Relaxed structures: LaPt3Sn

In LaPt3Sn, one Sn atom in 6 was replaced by Al, Ga or Bi. All runs used one cell of 30 atoms, in which the atoms and the lattice relaxed.

LaPt3Sn (P2), relaxed in r2SCAN:
{"group": "P2", "cell": {"a": 4.175, "b": 6.141, "c": 4.183, "beta": 90.01}, "sites": [["La", "1a", 0, 0.0074, 0], ["Pt", "1b", 0, 0.386, 0.5], ["Pt", "1c", 0.5, 0.3861, 0], ["Pt", "1d", 0.5, 0.0741, 0.5], ["Sn", "1d", 0.5, 0.6533, 0.5]]}

LaPt3Sn (started in P2), relaxed in PBEsol (doubtful: it relaxed to a cell whose proportions differ from the given one's by over 8%):
{"group": "Pmm2", "cell": {"a": 4.125, "b": 4.129, "c": 6.14}, "sites": [["La", "1a", 0, 0, 0.008], ["Pt", "1b", 0, 0.5, 0.3837], ["Pt", "1c", 0.5, 0, 0.3838], ["Pt", "1d", 0.5, 0.5, 0.0756], ["Sn", "1d", 0.5, 0.5, 0.6557]]}

Al substituting for Sn in LaPt3Sn (P2), 1 in 6, relaxed in r2SCAN:
30
Lattice="-4.1785 -4.1822 -6.056 4.1785 4.1822 -6.056 8.3536 -4.1788 0" pbc="T T T"
Pt 6.255 -4.213 -9.818
Pt -0.024 -2.09 -9.809
Pt 4.158 -2.106 -9.757
Pt 8.41 -2.095 -9.681
Pt 2.073 0.048 -9.671
Sn 6.259 -2.156 -8.164
Sn 2.044 -2.12 -8.154
Al 2.089 2.091 -8.211
Sn -2.089 -2.091 -8.142
La 4.17 0.013 -6.133
La 8.362 -0.01 -6.133
La -0.009 -4.178 -5.957
La 4.184 -4.183 -5.957
La 0.018 0.007 -6.046
La 12.514 -0.004 -6.046
Pt 2.089 2.091 -5.773
Pt 2.082 -6.263 -5.577
Pt -2.089 -2.091 -5.563
Pt 2.093 -2.098 -5.577
Pt 6.266 -2.094 -5.599
Pt 6.266 2.097 -5.599
Pt 8.377 -2.089 -3.753
Pt 2.099 0.034 -3.762
Pt 6.266 0.002 -3.756
Pt 4.196 -2.073 -3.701
Pt 2.088 -4.18 -3.644
Pt 6.28 -4.226 -3.615
Pt -0.057 -2.084 -3.625
Sn 6.309 -2.059 -2.098
Sn 2.094 -2.023 -2.108

Al substituting for Sn in LaPt3Sn (P2), 1 in 6, relaxed in PBEsol (doubtful: it relaxed to a cell whose proportions differ from the given one's by over 8%):
30
Lattice="-4.1273 -4.1279 -6.0615 4.1273 4.1279 -6.0615 8.2535 -4.1268 0" pbc="T T T"
La 8.239 -4.132 -12.109
Pt 6.185 -4.157 -9.838
Pt -0.022 -2.063 -9.83
Pt 4.112 -2.073 -9.777
Pt 8.302 -2.07 -9.714
Pt 2.052 0.041 -9.706
Sn 6.186 -2.127 -8.152
Al 2.064 2.064 -8.204
Sn -2.064 -2.064 -8.138
Sn 2.022 -2.09 -8.146
La 4.121 0.009 -6.12
La 8.26 -0.008 -6.12
La -0.007 -4.124 -5.966
La 4.133 -4.131 -5.966
La 0.014 0.005 -6.047
Pt 2.064 2.064 -5.761
Pt 2.06 -6.181 -5.574
Pt -2.064 -2.064 -5.565
Pt 2.066 -2.074 -5.574
Pt 6.189 -2.071 -5.593
Pt 6.192 2.072 -5.593
Pt 8.275 -2.064 -3.768
Pt 2.068 0.03 -3.776
Pt 6.19 0.001 -3.766
Pt 2.063 -4.127 -3.665
Pt -0.048 -2.056 -3.652
Pt 4.142 -2.054 -3.715
Pt 6.201 -4.168 -3.644
Sn 2.068 -2 -2.09
Sn 6.231 -2.036 -2.084

Ga substituting for Sn in LaPt3Sn (P2), 1 in 6, relaxed in r2SCAN:
30
Lattice="-4.176 -4.1803 -6.0648 4.176 4.1803 -6.0648 8.3489 -4.1773 0" pbc="T T T"
Pt 6.255 -4.205 -9.823
Pt -0.019 -2.089 -9.817
Pt 4.161 -2.104 -9.776
Pt 8.402 -2.096 -9.713
Pt 2.073 0.045 -9.705
Sn -2.088 -2.09 -8.157
Sn 2.053 -2.112 -8.169
Sn 6.26 -2.143 -8.175
Ga 2.088 2.09 -8.186
La 0.015 0.007 -6.055
La 4.166 0.014 -6.128
La 8.358 -0.011 -6.128
La 12.51 -0.004 -6.055
La -0.008 -4.176 -5.974
La 4.181 -4.182 -5.974
Pt 2.088 2.09 -5.739
Pt 2.087 -6.264 -5.59
Pt -2.088 -2.09 -5.584
Pt 2.086 -2.094 -5.59
Pt 6.262 -2.095 -5.608
Pt 6.263 2.098 -5.608
Pt 8.368 -2.089 -3.752
Pt 2.094 0.028 -3.758
Pt 6.262 0.002 -3.758
Pt 2.086 -4.179 -3.661
Pt 4.188 -2.074 -3.711
Pt 6.275 -4.223 -3.64
Pt -0.054 -2.082 -3.648
Sn 6.296 -2.065 -2.104
Sn 2.089 -2.034 -2.11

Ga substituting for Sn in LaPt3Sn (P2), 1 in 6, relaxed in PBEsol (doubtful: it relaxed to a cell whose proportions differ from the given one's by over 8%):
30
Lattice="-4.1249 -4.1261 -6.0683 4.1249 4.1261 -6.0683 8.2485 -4.1247 0" pbc="T T T"
La 8.236 -4.13 -12.123
Pt 6.184 -4.15 -9.841
Pt -0.018 -2.062 -9.835
Pt 4.113 -2.073 -9.792
Pt 8.295 -2.07 -9.739
Pt 2.052 0.039 -9.733
Sn 2.03 -2.085 -8.157
Sn 6.185 -2.116 -8.161
Ga 2.062 2.063 -8.18
Sn -2.062 -2.063 -8.149
La 0.013 0.005 -6.055
La 4.117 0.011 -6.118
La 8.257 -0.009 -6.118
La -0.006 -4.122 -5.979
La 4.13 -4.129 -5.979
Pt 2.062 2.063 -5.731
Pt 2.064 -6.181 -5.584
Pt -2.062 -2.063 -5.581
Pt 2.06 -2.07 -5.584
Pt 6.185 -2.071 -5.6
Pt 6.188 2.073 -5.6
Pt 8.266 -2.063 -3.766
Pt 2.065 0.025 -3.773
Pt 6.187 0.001 -3.769
Pt 6.197 -4.164 -3.664
Pt 2.062 -4.125 -3.679
Pt -0.046 -2.055 -3.67
Pt 4.136 -2.052 -3.724
Sn 2.064 -2.009 -2.093
Sn 6.219 -2.04 -2.088

Bi substituting for Sn in LaPt3Sn (P2), 1 in 6, relaxed in r2SCAN:
30
Lattice="-4.1784 -4.1849 -6.1772 4.1784 4.1849 -6.1772 8.3559 -4.184 0" pbc="T T T"
La 0.003 0.003 -12.297
Pt 4.192 -2.084 -9.977
Pt 8.337 -2.079 -10.021
Pt 2.101 -0.013 -10.025
Pt 6.265 -4.161 -9.938
Pt 0.018 -2.095 -9.941
Sn -2.089 -2.092 -8.326
Sn 2.119 -2.071 -8.322
Sn 6.274 -2.052 -8.317
Bi 2.089 2.092 -8.282
La 0.002 -4.188 -6.176
La 4.176 -4.18 -6.176
La -0.003 -0.003 -6.12
La 4.187 -0.006 -6.08
La 8.348 0.007 -6.08
Pt 2.09 -6.28 -5.736
Pt -2.089 -2.092 -5.741
Pt 2.087 -2.088 -5.736
Pt 6.268 -2.091 -5.722
Pt 6.267 2.092 -5.722
Pt 2.089 2.092 -5.601
Pt 2.089 -4.184 -3.831
Pt 6.255 -4.171 -3.848
Pt 0.019 -2.105 -3.844
Pt 4.164 -2.1 -3.8
Pt 8.338 -2.089 -3.764
Pt 2.091 -0.023 -3.761
Pt 6.267 0 -3.768
Sn 2.082 -2.132 -2.139
Sn 6.237 -2.113 -2.145

Bi substituting for Sn in LaPt3Sn (P2), 1 in 6, relaxed in PBEsol (doubtful: it relaxed to a cell whose proportions differ from the given one's by over 8%):
30
Lattice="-4.1261 -4.1325 -6.175 4.1261 4.1325 -6.175 8.2534 -4.1337 0" pbc="T T T"
La 0.003 0.002 -12.291
Pt 6.186 -4.115 -9.955
Pt 0.015 -2.07 -9.957
Pt 4.135 -2.062 -9.988
Pt 8.234 -2.057 -10.022
Pt 2.071 -0.015 -10.025
Sn -2.063 -2.066 -8.305
Sn 2.087 -2.054 -8.302
Sn 6.191 -2.034 -8.299
Bi 2.063 2.066 -8.272
La 0.002 -4.136 -6.162
La 4.125 -4.13 -6.162
La -0.003 -0.002 -6.116
La 4.134 -0.006 -6.084
La 8.245 0.005 -6.084
Pt 2.064 -6.204 -5.721
Pt -2.063 -2.066 -5.724
Pt 2.063 -2.063 -5.721
Pt 6.191 -2.065 -5.711
Pt 6.188 2.064 -5.711
Pt 2.063 2.066 -5.607
Pt 6.182 -4.119 -3.85
Pt 2.064 -4.133 -3.837
Pt 0.02 -2.076 -3.848
Pt 4.118 -2.072 -3.813
Pt 8.238 -2.064 -3.782
Pt 2.067 -0.018 -3.78
Pt 6.19 -0.001 -3.788
Sn 2.063 -2.1 -2.124
Sn 6.166 -2.08 -2.127
